Relaxed structures: F-43m InP(100) on I4/mmm BaO2(001)

4 cells of InP(100) on 5 of BaO2(001), with [01-1] along [120]; the film is strained by +1.8% and +1.8% in the plane and −2.2% along its normal. The learned potential PET-MAD placed the film on the substrate, for up to three pairs of terminations. DFT then relaxed up to 6 Å on each side of the interface, with the rest of the substrate held and the rest of the film rigid, and the same atoms of each slab alone.

The interface (30 Ba, 32 In, 60 O and 32 P atoms), relaxed in r2SCAN+rVV10:
154
Lattice="3.7904 7.5807 0 -7.5807 3.7904 0 0 0 56" pbc="T T F"
O -3.794 3.781 7.151
O -0.004 3.781 7.151
O -3.794 7.572 7.151
O -0.004 7.572 7.151
O 3.787 7.572 7.151
Ba -1.901 1.881 7.91
Ba -5.691 5.672 7.91
Ba -1.901 5.672 7.91
Ba 1.89 5.672 7.91
Ba -1.901 9.462 7.91
O -3.797 3.783 8.645
O -0.006 3.783 8.645
O -3.797 7.573 8.645
O -0.006 7.573 8.645
O 3.784 7.573 8.645
O -1.898 1.896 10.548
O -5.688 5.687 10.548
O -1.898 5.687 10.548
O 1.892 5.687 10.548
O -1.898 9.477 10.548
Ba -3.794 3.784 11.29
Ba -0.003 3.784 11.29
Ba -3.794 7.574 11.29
Ba -0.003 7.574 11.29
Ba 3.787 7.574 11.29
O -1.895 1.895 12.027
O -5.686 5.686 12.027
O -1.895 5.686 12.027
O 1.895 5.686 12.027
O -1.895 9.476 12.027
O 0 0 13.944
O -3.79 3.79 13.944
O 0 3.79 13.944
O -3.79 7.581 13.944
O 0 7.581 13.944
Ba -1.895 1.895 14.689
Ba -5.686 5.686 14.689
Ba -1.895 5.686 14.689
Ba 1.895 5.686 14.689
Ba -1.895 9.476 14.689
O 0 0 15.434
O -3.79 3.79 15.434
O 0 3.79 15.434
O -3.79 7.581 15.434
O 0 7.581 15.434
O -1.895 1.895 17.35
O -5.686 5.686 17.35
O -1.895 5.686 17.35
O 1.895 5.686 17.35
O -1.895 9.476 17.35
Ba 0 0 18.095
Ba -3.79 3.79 18.095
Ba 0 3.79 18.095
Ba -3.79 7.581 18.095
Ba 0 7.581 18.095
O -1.895 1.895 18.84
O -5.686 5.686 18.84
O -1.895 5.686 18.84
O 1.895 5.686 18.84
O -1.895 9.476 18.84
O 0 0 20.757
O -3.79 3.79 20.757
O 0 3.79 20.757
O -3.79 7.581 20.757
O 0 7.581 20.757
Ba -1.899 1.903 21.524
Ba -5.69 5.674 21.479
Ba -1.894 5.686 21.501
Ba 1.899 5.699 21.484
Ba -1.89 9.464 21.523
O -7.579 3.79 22.237
O -3.806 3.772 22.243
O 0.014 3.793 22.228
O -3.804 7.583 22.228
O 0.015 7.601 22.244
O -5.737 5.638 24.093
O -1.896 5.689 24.093
O 1.947 5.75 24.108
O -1.863 2.07 24.26
O -1.913 9.309 24.265
Ba 0.065 3.902 24.812
Ba -3.849 7.475 24.809
Ba 0.003 0.007 24.914
Ba -3.838 3.84 25
Ba 0.045 7.534 25.038
O -5.78 5.695 25.577
O -1.897 5.683 25.577
O 2.003 5.684 25.592
O -1.877 1.93 25.753
O -1.919 9.457 25.757
In -1.15 2.685 27.943
In -2.742 8.764 27.941
P -0.019 4.837 28.226
P -3.871 6.612 28.224
P -5.539 3.308 28.484
P 1.619 8.156 28.491
In 1.843 3.829 29.769
In -1.947 5.728 29.771
In -0.063 0.041 29.97
In -3.853 1.945 29.978
P 0.904 1.982 31.324
P -2.873 3.878 31.328
P 2.769 5.68 31.326
P -1.031 7.583 31.327
In -1.005 2.886 32.772
In -4.796 4.781 32.772
In 0.89 6.676 32.772
In -2.9 8.571 32.772
P -1.953 0.991 34.211
P -5.743 2.886 34.211
P -0.058 4.781 34.211
P -3.848 6.676 34.211
In -0.058 0.043 35.65
In -3.848 1.938 35.65
In 1.838 3.833 35.65
In -1.953 5.729 35.65
P 0.89 1.938 37.088
P -2.9 3.833 37.088
P 2.785 5.729 37.088
P -1.005 7.624 37.088
In -1.005 2.886 38.527
In -4.796 4.781 38.527
In 0.89 6.676 38.527
In -2.9 8.571 38.527
P -1.953 0.991 39.966
P -5.743 2.886 39.966
P -0.058 4.781 39.966
P -3.848 6.676 39.966
In -0.058 0.043 41.405
In -3.848 1.938 41.405
In 1.838 3.833 41.405
In -1.953 5.729 41.405
P 0.89 1.938 42.843
P -2.9 3.833 42.843
P 2.785 5.729 42.843
P -1.005 7.624 42.843
In -1.005 2.886 44.282
In -4.796 4.781 44.282
In 0.89 6.676 44.282
In -2.9 8.571 44.282
P -1.957 0.985 45.713
P -5.741 2.893 45.715
P -0.055 4.788 45.715
P -3.852 6.671 45.713
In -0.058 0.046 47.169
In -3.846 1.94 47.169
In 1.839 3.835 47.169
In -1.953 5.732 47.169
P 0.66 2.057 48.69
P -2.65 3.714 48.69
P -1.235 7.742 48.69
P -4.545 9.4 48.69
In -4.789 4.772 48.872
In 0.896 6.668 48.872

The strained slab of F-43m InP(100) alone (32 In and 32 P atoms), relaxed in r2SCAN+rVV10:
64
Lattice="3.7904 7.5807 0 -7.5807 3.7904 0 0 0 34.56" pbc="T T F"
In -1.005 2.89 6.87
In -2.9 8.575 6.872
P -5.623 3.131 7.085
P 0.063 5.026 7.084
P -3.969 6.439 7.084
P 1.717 8.335 7.083
In -0.059 0.046 8.623
In -3.848 1.941 8.623
In 1.837 3.837 8.623
In -1.954 5.731 8.623
P 0.888 1.942 10.085
P -2.899 3.835 10.086
P 2.787 5.73 10.086
P -1.007 7.627 10.085
In -1.005 2.888 11.526
In -4.795 4.784 11.526
In 0.89 6.679 11.526
In -2.9 8.574 11.526
P -1.953 0.993 12.965
P -5.743 2.888 12.965
P -0.058 4.784 12.965
P -3.848 6.679 12.965
In -0.058 0.046 14.404
In -3.848 1.941 14.404
In 1.838 3.836 14.404
In -1.953 5.731 14.404
P 0.89 1.941 15.843
P -2.9 3.836 15.843
P 2.785 5.731 15.843
P -1.005 7.626 15.843
In -1.005 2.888 17.281
In -4.795 4.784 17.281
In 0.89 6.679 17.281
In -2.9 8.574 17.281
P -1.953 0.993 18.72
P -5.743 2.888 18.72
P -0.058 4.784 18.72
P -3.848 6.679 18.72
In -0.058 0.046 20.159
In -3.848 1.941 20.159
In 1.838 3.836 20.159
In -1.953 5.731 20.159
P 0.89 1.941 21.598
P -2.9 3.836 21.598
P 2.785 5.731 21.598
P -1.005 7.626 21.598
In -1.005 2.888 23.037
In -4.795 4.784 23.037
In 0.89 6.679 23.037
In -2.9 8.574 23.037
P -1.957 0.988 24.468
P -5.741 2.896 24.469
P -0.055 4.791 24.469
P -3.852 6.673 24.468
In -0.058 0.049 25.923
In -3.846 1.942 25.924
In 1.84 3.838 25.924
In -1.953 5.734 25.923
P 0.66 2.059 27.444
P -2.65 3.717 27.445
P -1.235 7.745 27.444
P -4.545 9.402 27.445
In -4.789 4.775 27.627
In 0.897 6.67 27.627

The interface (30 Ba, 32 In, 60 O and 32 P atoms), relaxed in r2SCAN+rVV10:
154
Lattice="3.7904 7.5807 0 -7.5807 3.7904 0 0 0 60.48" pbc="T T F"
O -3.794 3.781 7.934
O -0.004 3.781 7.934
O -3.794 7.572 7.934
O -0.004 7.572 7.934
O 3.787 7.572 7.934
Ba -1.901 1.881 8.693
Ba -5.691 5.672 8.693
Ba -1.901 5.672 8.693
Ba 1.89 5.672 8.693
Ba -1.901 9.462 8.693
O -3.797 3.783 9.428
O -0.006 3.783 9.428
O -3.797 7.573 9.428
O -0.006 7.573 9.428
O 3.784 7.573 9.428
O -1.898 1.896 11.331
O -5.688 5.687 11.331
O -1.898 5.687 11.331
O 1.892 5.687 11.331
O -1.898 9.477 11.331
Ba -3.794 3.784 12.073
Ba -0.003 3.784 12.073
Ba -3.794 7.574 12.073
Ba -0.003 7.574 12.073
Ba 3.787 7.574 12.073
O -1.895 1.895 12.81
O -5.686 5.686 12.81
O -1.895 5.686 12.81
O 1.895 5.686 12.81
O -1.895 9.476 12.81
O 0 0 14.727
O -3.79 3.79 14.727
O 0 3.79 14.727
O -3.79 7.581 14.727
O 0 7.581 14.727
Ba -1.895 1.895 15.472
Ba -5.686 5.686 15.472
Ba -1.895 5.686 15.472
Ba 1.895 5.686 15.472
Ba -1.895 9.476 15.472
O 0 0 16.216
O -3.79 3.79 16.216
O 0 3.79 16.216
O -3.79 7.581 16.216
O 0 7.581 16.216
O -1.895 1.895 18.133
O -5.686 5.686 18.133
O -1.895 5.686 18.133
O 1.895 5.686 18.133
O -1.895 9.476 18.133
Ba 0 0 18.878
Ba -3.79 3.79 18.878
Ba 0 3.79 18.878
Ba -3.79 7.581 18.878
Ba 0 7.581 18.878
O -1.895 1.895 19.623
O -5.686 5.686 19.623
O -1.895 5.686 19.623
O 1.895 5.686 19.623
O -1.895 9.476 19.623
O 0 0 21.539
O -3.79 3.79 21.539
O 0 3.79 21.539
O -3.79 7.581 21.539
O 0 7.581 21.539
Ba -1.895 9.492 22.161
Ba -1.881 1.901 22.289
Ba -5.696 5.698 22.285
Ba -1.897 5.675 22.302
Ba 1.895 5.688 22.306
O -3.841 3.755 23.021
O 0.001 3.814 23.024
O -3.721 7.643 23.022
O -0.056 7.621 23.02
O -3.75 11.322 23.03
O -1.993 1.942 24.83
O -5.636 5.694 24.829
O 1.942 5.69 24.941
O -1.875 5.752 24.948
Ba -3.709 3.936 25.723
Ba 0.109 7.489 25.663
Ba -3.873 7.567 25.718
Ba -0.001 3.781 25.799
Ba -0.072 0.169 25.864
O -1.922 9.482 26.239
O -2.034 1.94 26.312
O -5.638 5.728 26.309
O 1.926 5.696 26.43
O -1.869 5.769 26.439
P -1.534 9.373 27.8
O -5.048 3.253 28.275
P -0.005 1.932 28.5
In -3.387 8.173 29.639
In -5.991 4.528 29.952
In -0.834 6.68 30.048
In -1.602 2.349 30.256
P -4.655 6.372 31.218
P -0.944 4.484 31.439
P 0.886 8.137 31.416
P -2.844 10.093 31.371
In 1.041 3.496 32.767
In -2.879 5.421 32.826
In 2.864 7.267 32.831
In -0.947 9.221 32.849
P 0.013 1.613 34.268
P -3.777 3.509 34.268
P 1.909 5.404 34.268
P -1.882 7.299 34.268
In -1.882 2.561 35.707
In -5.672 4.456 35.707
In 0.014 6.351 35.707
In -3.777 8.247 35.707
P -0.934 4.456 37.146
P -4.724 6.351 37.146
P 0.961 8.247 37.146
P -2.829 10.142 37.146
In 0.961 3.509 38.585
In -2.829 5.404 38.585
In 2.856 7.299 38.585
In -0.934 9.194 38.585
P 0.013 1.613 40.023
P -3.777 3.509 40.023
P 1.909 5.404 40.023
P -1.882 7.299 40.023
In -1.882 2.561 41.462
In -5.672 4.456 41.462
In 0.014 6.351 41.462
In -3.777 8.247 41.462
P -0.934 4.456 42.901
P -4.724 6.351 42.901
P 0.961 8.247 42.901
P -2.829 10.142 42.901
In 0.961 3.509 44.34
In -2.829 5.404 44.34
In 2.856 7.299 44.34
In -0.934 9.194 44.34
P 0.013 1.613 45.779
P -3.777 3.509 45.779
P 1.909 5.404 45.779
P -1.882 7.299 45.779
In -1.857 2.553 47.211
In -5.694 4.472 47.216
In -0.008 6.367 47.216
In -3.752 8.238 47.211
P -0.928 4.455 48.677
P -4.721 6.357 48.679
P 0.965 8.253 48.679
P -2.824 10.14 48.677
In 1.192 3.962 50.043
In -3.045 4.959 50.032
In 2.64 6.855 50.032
In -0.703 9.648 50.043
P -3.807 3.54 51.851
P 1.879 5.435 51.851

The strained slab of F-43m InP(100) alone (32 In and 32 P atoms), relaxed in r2SCAN+rVV10:
64
Lattice="3.7904 7.5807 0 -7.5807 3.7904 0 0 0 38.4" pbc="T T F"
P -0.116 3.121 7.351
P -2.107 8.619 7.382
In -1.485 3.983 9.153
In -6.185 6.332 9.152
In -0.505 8.213 9.153
In -3.393 9.656 9.154
P -2.91 2.304 10.528
P -6.675 4.187 10.529
P -0.989 6.081 10.548
P -4.806 7.988 10.547
In -1.024 1.307 11.987
In -4.797 3.236 12.007
In 0.888 5.13 12.013
In -2.918 6.994 11.992
P -0.065 3.22 13.446
P -3.855 5.115 13.446
P 1.83 7.01 13.446
P -1.96 8.905 13.446
In -1.96 4.167 14.885
In -5.75 6.062 14.885
In -0.065 7.957 14.885
In -3.855 9.853 14.885
P -2.908 2.272 16.323
P -6.698 4.167 16.323
P -1.013 6.062 16.323
P -4.803 7.957 16.323
In -1.013 1.324 17.762
In -4.803 3.22 17.762
In 0.883 5.115 17.762
In -2.908 7.01 17.762
P -0.065 3.22 19.201
P -3.855 5.115 19.201
P 1.83 7.01 19.201
P -1.96 8.905 19.201
In -1.96 4.167 20.64
In -5.75 6.062 20.64
In -0.065 7.957 20.64
In -3.855 9.853 20.64
P -2.908 2.272 22.078
P -6.698 4.167 22.078
P -1.013 6.062 22.078
P -4.803 7.957 22.078
In -1.013 1.324 23.517
In -4.803 3.22 23.517
In 0.883 5.115 23.517
In -2.908 7.01 23.517
P -0.065 3.22 24.956
P -3.855 5.115 24.956
P 1.83 7.01 24.956
P -1.96 8.905 24.956
In -1.936 4.159 26.389
In -5.772 6.078 26.393
In -0.087 7.973 26.393
In -3.831 9.844 26.389
P -2.904 2.278 27.856
P -6.692 4.166 27.855
P -1.007 6.061 27.855
P -4.799 7.963 27.856
In -1.228 0.88 29.209
In -4.572 3.673 29.221
In 1.114 5.568 29.221
In -3.124 6.565 29.209
P -3.885 5.146 31.029
P 1.8 7.042 31.029
